Relaxed surfaces of MgZnS2 (Pna21)

Miller indices refer to the conventional cell with roughly a = 6.8 Å, b = 7.8 Å, c = 6.3 Å. A slab's termination, or an adsorbate's site, needn't be the most stable one. Unless it was free, the lattice is the bulk crystal's, which may come from another functional.

A (010) slab with O added as an adsorbate (4 Mg, 1 O, 8 S and 4 Zn atoms), relaxed in r2SCAN+rVV10 with the first 8 atoms held:
17
Lattice="6.3435 0 0 0 6.7507 0 0 0 20.2946" pbc="T T F"
S 5.607 6.209 5.778
S 2.29 3.752 5.893
Mg 3.339 5.837 6.337
Zn 0.18 4.275 6.432
Mg 6.27 0.615 7.782
Zn 3.085 2.821 7.831
S 5.45 2.911 7.93
S 2.384 0.575 7.993
S 2.427 3.901 9.823
Zn 3.047 6.177 9.936
S 5.396 6.302 9.868
Mg 6.314 4.016 9.976
Zn 0.072 0.9 11.413
Mg 3.482 2.823 11.752
S 2.092 0.028 11.964
S 5.836 2.954 12.053
O 2.924 1.251 12.594

A (010) slab with O added as an adsorbate (4 Mg, 1 O, 8 S and 4 Zn atoms), relaxed in r2SCAN+rVV10 with the first 8 atoms held:
17
Lattice="6.3435 0 0 0 6.7507 0 0 0 20.2946" pbc="T T F"
S 5.607 6.209 5.778
S 2.29 3.752 5.893
Mg 3.339 5.837 6.337
Zn 0.18 4.275 6.432
Mg 6.27 0.615 7.782
Zn 3.085 2.821 7.831
S 5.45 2.911 7.93
S 2.384 0.575 7.993
S 2.315 3.909 9.834
Zn 3.174 6.066 9.827
S 5.523 6.299 9.863
Mg 6.198 3.969 10.053
O 2.947 0.485 11.332
Zn 6.195 0.947 11.551
Mg 3.145 2.412 11.58
S 5.385 2.966 12.081
S 1.823 0.573 12.618

A (010) slab with O added as an adsorbate (4 Mg, 1 O, 8 S and 4 Zn atoms), relaxed in r2SCAN+rVV10 with the first 8 atoms held:
17
Lattice="6.3435 0 0 0 6.7507 0 0 0 20.2946" pbc="T T F"
S 5.607 6.209 5.778
S 2.29 3.752 5.893
Mg 3.339 5.837 6.337
Zn 0.18 4.275 6.432
Mg 6.27 0.615 7.782
Zn 3.085 2.821 7.831
S 5.45 2.911 7.93
S 2.384 0.575 7.993
S 5.454 6.182 9.783
S 2.387 3.934 9.854
Zn 3.091 6.191 9.971
Mg 6.257 3.885 10.098
Zn 0.321 0.719 11.17
O 5.525 2.31 11.155
Mg 3.522 2.571 11.528
S 2.372 0.485 11.914
S 5.533 3.481 12.53

A (010) slab with S added as an adsorbate (4 Mg, 9 S and 4 Zn atoms), relaxed in r2SCAN+rVV10 with the first 8 atoms held:
17
Lattice="6.3435 0 0 0 6.7507 0 0 0 20.2946" pbc="T T F"
S 5.607 6.209 5.778
S 2.29 3.752 5.893
Mg 3.339 5.837 6.337
Zn 0.18 4.275 6.432
Mg 6.27 0.615 7.782
Zn 3.085 2.821 7.831
S 5.45 2.911 7.93
S 2.384 0.575 7.993
S 2.364 3.976 9.738
S 5.374 6.207 9.816
Zn 3.015 6.237 9.964
Mg 6.255 3.949 10.074
Zn 0.126 0.569 11.412
Mg 2.595 2.819 11.849
S 2.273 0.427 11.937
S 5.332 2.505 11.968
S 0.421 3.895 12.696

A (010) slab with S added as an adsorbate (4 Mg, 9 S and 4 Zn atoms), relaxed in r2SCAN+rVV10 with the first 8 atoms held:
17
Lattice="6.3435 0 0 0 6.7507 0 0 0 20.2946" pbc="T T F"
S 5.607 6.209 5.778
S 2.29 3.752 5.893
Mg 3.339 5.837 6.337
Zn 0.18 4.275 6.432
Mg 6.27 0.615 7.782
Zn 3.085 2.821 7.831
S 5.45 2.911 7.93
S 2.384 0.575 7.993
S 2.436 3.938 9.778
S 5.335 6.257 9.783
Mg 6.315 4.036 9.962
Zn 2.983 6.221 9.974
Zn 6.251 0.511 11.575
Mg 2.561 2.606 11.832
S 2.1 0.254 11.945
S 0.165 3.627 12.375
S 5.023 2.128 12.622

A (010) slab with S added as an adsorbate (4 Mg, 9 S and 4 Zn atoms), relaxed in r2SCAN+rVV10 with the first 8 atoms held:
17
Lattice="6.3435 0 0 0 6.7507 0 0 0 20.2946" pbc="T T F"
S 5.607 6.209 5.778
S 2.29 3.752 5.893
Mg 3.339 5.837 6.337
Zn 0.18 4.275 6.432
Mg 6.27 0.615 7.782
Zn 3.085 2.821 7.831
S 5.45 2.911 7.93
S 2.384 0.575 7.993
S 2.382 3.946 9.842
S 5.487 6.171 9.792
Zn 3.12 6.18 9.87
Mg 6.27 3.857 10.055
Zn 5.493 0.486 11.823
Mg 3.335 2.865 11.782
S 2.45 0.475 11.865
S 5.687 2.708 12.102
S 3.846 6.125 13.016

A (010) slab with S added as an adsorbate (4 Mg, 9 S and 4 Zn atoms), relaxed in r2SCAN+rVV10 with the first 8 atoms held:
17
Lattice="6.3435 0 0 0 6.7507 0 0 0 20.2946" pbc="T T F"
S 5.607 6.209 5.778
S 2.29 3.752 5.893
Mg 3.339 5.837 6.337
Zn 0.18 4.275 6.432
Mg 6.27 0.615 7.782
Zn 3.085 2.821 7.831
S 5.45 2.911 7.93
S 2.384 0.575 7.993
S 2.408 3.98 9.773
Mg 6.305 4.018 9.94
S 5.426 6.285 9.868
Zn 3.063 6.236 9.982
Zn 0.177 0.687 11.441
S 2.334 0.425 11.926
Mg 2.714 2.827 11.929
S 6.188 2.871 12.106
S 4.585 3.78 13.105

A (010) slab (4 Mg, 8 S and 4 Zn atoms), relaxed in r2SCAN+rVV10 with the first 8 atoms held:
16
Lattice="6.3435 0 0 0 6.7507 0 0 0 20.2946" pbc="T T F"
S 5.607 6.209 5.778
S 2.29 3.752 5.893
Mg 3.339 5.837 6.337
Zn 0.18 4.275 6.432
Mg 6.27 0.615 7.782
Zn 3.085 2.821 7.831
S 5.45 2.911 7.93
S 2.384 0.575 7.993
S 2.39 3.951 9.803
S 5.453 6.29 9.868
Mg 6.274 3.993 10.011
Zn 3.085 6.2 9.962
Zn 0.182 0.898 11.367
Mg 3.348 2.461 11.454
S 2.296 0.381 11.902
S 5.616 2.838 12.017
